Relaxed point defects in MgPtMoO6 (P-421m)

Each is one defect in a periodic cell, named by the atoms that it adds and removes. Nearby atoms may have rearranged, and its site needn't be the most stable one. Unless it was free, the lattice is the bulk crystal's, which may come from another functional.

One interstitial K atom (KMg10Mo10O60Pt10, charge +1), loosely relaxed in r2SCAN:
91
Lattice="9.2049 4.6025 0 -4.6025 9.2049 0 0 4.6025 9.2304" pbc="T T T"
Pt 0.011 2.317 0.739
O 2.994 5.722 0.702
Pt -0.064 6.852 0.738
Pt 4.6 6.904 0.68
Pt 0.02 11.526 0.697
Pt 4.55 11.458 0.747
O 5.978 3.782 0.784
O 1.222 3.871 0.754
O -1.393 5.389 0.76
O 7.864 5.411 0.788
O -3.31 8.341 0.791
O 1.35 8.313 0.782
O 6.029 8.297 0.772
O -1.34 10.021 0.82
O 3.247 9.969 0.806
O 3.533 3.551 1.803
O 5.594 6.038 2.187
O -1.083 7.691 2.185
O 3.622 7.773 2.214
O 5.581 10.507 2.19
O 1.065 10.591 2.24
O -0.962 3.221 2.253
O 0.896 5.989 2.27
O -3.531 10.624 2.25
O 3.476 12.317 2.34
Mo 2.283 4.722 2.393
Mo 6.945 4.747 2.405
Mo 2.236 9.03 2.369
Mo -2.386 9.089 2.442
Mo 6.898 9.148 2.456
O 1.458 3.73 3.677
O -1.426 5.459 3.713
O 3.224 5.499 3.72
O 1.329 8.26 3.687
O 5.962 8.285 3.71
O -1.325 9.55 3.75
O 3.224 9.95 3.706
O 5.785 12.9 3.672
O 1.327 13.17 3.709
O 3.301 14.743 3.671
Mg 0.074 2.347 3.784
Mg -0.122 6.925 3.799
Mg 4.605 6.876 3.794
Mg 4.717 11.305 3.757
K -0.739 11.729 3.811
Mg 2.035 11.44 3.861
O 3.526 12.24 5.326
Mg 2.26 4.698 5.439
O 0.88 6.043 5.443
Mg -2.384 9.118 5.423
Mg 2.226 9.092 5.439
Mg 6.89 9.162 5.423
O 0.985 10.708 5.446
Mg 2.343 13.894 5.437
O 5.529 6.032 5.516
O 3.662 7.759 5.485
O 8.273 7.756 5.482
O 5.523 10.593 5.521
O -3.619 10.662 5.497
O -1.034 7.703 5.556
O -1.018 12.56 5.956
Mo -0.036 6.854 6.749
Mo 4.519 11.496 6.696
Mo 4.624 16.129 6.745
Mo 4.577 6.902 6.753
Mo 0.025 11.483 6.817
O -1.306 10.084 6.925
O 3.248 10.108 6.936
O 5.821 12.874 6.934
O 3.232 5.599 7.025
O 1.284 8.234 6.969
O 5.92 8.262 6.968
O 7.895 10.061 6.954
O -3.36 12.939 6.992
O 1.373 12.872 6.955
O 3.325 14.698 6.968
O 5.494 10.638 8.349
O 0.907 6.055 8.424
O -0.975 7.695 8.403
O 3.704 7.796 8.398
Pt -2.324 9.179 8.434
Pt 2.259 9.208 8.449
O 0.877 10.642 8.411
O -0.941 12.338 8.445
O 3.689 12.34 8.359
Pt 2.317 13.793 8.448
O 0.928 15.214 8.414
O 5.531 15.283 8.411
O 3.63 16.903 8.42
Pt 6.891 9.184 8.451
Pt -2.318 13.807 8.5

One interstitial K atom (KMg10Mo10O60Pt10, charge -1), loosely relaxed in r2SCAN:
91
Lattice="9.2049 4.6025 0 -4.6025 9.2049 0 0 4.6025 9.2304" pbc="T T T"
Pt 4.625 6.972 0.74
O -1.14 9.806 0.74
Pt 0.038 11.45 0.725
Pt 4.569 11.582 0.729
K 1.465 1.968 0.782
Pt -1.094 2.914 0.842
O 5.951 3.8 0.83
O 1.427 4.235 0.824
O -1.216 5.162 0.811
O 3.396 5.451 0.807
O 7.839 5.539 0.803
Pt 0.109 6.773 0.764
O 1.386 8.331 0.808
O -3.157 8.356 0.763
O 5.742 8.631 0.751
O 3.196 10.089 0.792
O 3.535 3.092 2.192
O -0.95 7.598 2.204
O 3.62 7.842 2.249
O 1.017 10.587 2.243
O 5.55 10.683 2.22
O 3.629 12.519 2.249
O 5.655 6.114 2.262
Mo 2.296 4.595 2.445
O 1.066 6.05 2.368
Mo 2.304 9.209 2.472
Mo 2.257 13.842 2.481
Mo -2.27 8.9 2.636
Mo 6.704 9.257 2.635
O 7.932 7.802 2.759
O -3.601 10.078 2.768
O 1.383 3.652 3.678
O 3.31 5.427 3.701
O 1.373 8.345 3.706
O -1.201 9.846 3.719
O 3.245 10.083 3.722
Mg -0.044 11.45 3.74
O 1.284 12.931 3.661
Mg 0.024 2.206 3.85
O -1.496 5.548 3.765
Mg 4.57 6.897 3.797
Mg 4.521 11.558 3.8
O 3.172 14.647 3.789
Mg 0.015 6.887 3.852
O -2.982 7.934 3.946
O 5.698 8.524 3.898
Mg 2.322 4.594 5.362
O 0.943 5.988 5.361
Mg 2.289 9.144 5.432
O -0.892 12.341 5.42
Mg 2.29 13.805 5.433
O 5.602 6.082 5.457
O -0.796 7.739 5.483
O 3.624 7.702 5.522
O 8.283 7.783 5.536
Mg -2.205 9.111 5.462
Mg 6.906 9.203 5.504
O -3.676 10.537 5.497
O 0.993 10.613 5.495
O 3.635 12.372 5.453
O 5.566 10.651 5.575
Mo 4.634 6.878 6.736
Mo 0.029 11.498 6.701
Mo 4.588 11.527 6.732
Mo 4.632 16.07 6.728
Mo 0.101 6.815 6.788
O 3.447 5.375 6.901
O -1.294 10.131 6.911
O 3.375 10.071 6.886
O -3.146 12.728 6.862
O 1.3 12.917 6.941
O 5.82 12.993 6.93
O 1.371 8.284 7.012
O 5.885 8.292 6.994
O 7.852 10.126 6.959
O 3.295 14.713 6.977
O 1.061 5.739 7.913
O -1.019 7.801 8.16
O 3.652 7.658 8.417
Pt -2.375 9.283 8.391
O 1.067 10.707 8.356
O 5.55 10.745 8.412
O -0.832 12.151 8.438
O 3.635 12.303 8.409
Pt -2.145 13.633 8.37
O 0.994 15.285 8.394
O 5.489 15.355 8.432
O 3.7 17.032 8.385
Pt 2.421 9.286 8.454
Pt 6.891 9.251 8.488
Pt 2.303 13.794 8.467

One interstitial K atom (KMg10Mo10O60Pt10, atomic moments summing to 0.9 μB), loosely relaxed in r2SCAN:
91
Lattice="9.2049 4.6025 0 -4.6025 9.2049 0 0 4.6025 9.2304" pbc="T T T"
Pt 4.617 6.969 0.743
O -1.13 9.799 0.737
Pt 0.037 11.448 0.724
Pt 4.56 11.591 0.721
K 1.478 1.961 0.762
Pt -1.106 2.912 0.823
O 5.952 3.804 0.826
O 1.42 4.23 0.832
O -1.234 5.173 0.813
O 3.4 5.446 0.802
O 7.876 5.534 0.8
Pt 0.116 6.774 0.767
O 1.388 8.327 0.808
O -3.162 8.362 0.757
O 5.761 8.617 0.768
O 3.201 10.087 0.791
O 3.534 3.091 2.191
O -0.956 7.596 2.199
O 1.021 10.585 2.241
O 5.54 10.7 2.218
O 3.617 12.52 2.239
O 5.655 6.106 2.256
O 3.622 7.842 2.252
O 1.078 6.052 2.366
Mo 2.295 4.586 2.455
Mo 2.307 9.211 2.475
Mo 2.236 13.825 2.491
Mo -2.272 8.906 2.633
Mo 6.669 9.308 2.632
O 7.941 7.785 2.691
O -3.596 10.091 2.759
O 1.374 3.651 3.682
O 3.314 5.417 3.704
O 1.38 8.35 3.715
O -1.198 9.835 3.722
O 3.254 10.086 3.72
Mg -0.046 11.437 3.74
O 1.28 12.923 3.676
Mg 0.015 2.204 3.842
O -1.477 5.532 3.755
Mg 0.02 6.901 3.831
Mg 4.561 6.894 3.799
Mg 4.499 11.584 3.811
O 3.166 14.644 3.779
O 5.723 8.512 3.882
O 6.214 12.537 3.937
O 0.967 5.976 5.329
Mg 2.345 4.574 5.364
Mg 2.289 9.142 5.44
O -0.884 12.327 5.415
Mg 2.285 13.814 5.441
O 5.609 6.099 5.456
O -0.797 7.724 5.484
O 3.623 7.704 5.538
O 8.287 7.804 5.526
Mg -2.206 9.105 5.458
Mg 6.91 9.221 5.521
O -3.69 10.532 5.491
O 0.99 10.599 5.511
O 3.621 12.376 5.465
O 5.556 10.656 5.573
Mo 0.148 6.783 6.739
Mo 4.641 6.876 6.745
Mo 0.031 11.498 6.705
Mo 4.576 11.527 6.736
Mo 4.627 16.073 6.713
O 3.463 5.365 6.9
O -1.307 10.127 6.911
O 3.372 10.069 6.898
O -3.14 12.715 6.862
O 1.294 12.918 6.948
O 5.816 12.996 6.931
O 1.335 8.274 7.042
O 5.896 8.303 7.005
O 7.849 10.18 6.989
O 3.294 14.725 6.984
O 1.078 5.723 7.888
O -1.044 7.815 8.208
O 3.65 7.657 8.419
Pt -2.394 9.301 8.391
O 1.068 10.702 8.363
O 5.556 10.752 8.42
O -0.835 12.135 8.444
O 3.637 12.307 8.413
Pt -2.134 13.621 8.368
O 0.999 15.289 8.397
O 5.485 15.36 8.432
O 3.701 17.042 8.384
Pt 2.42 9.285 8.465
Pt 6.89 9.257 8.496
Pt 2.302 13.796 8.471
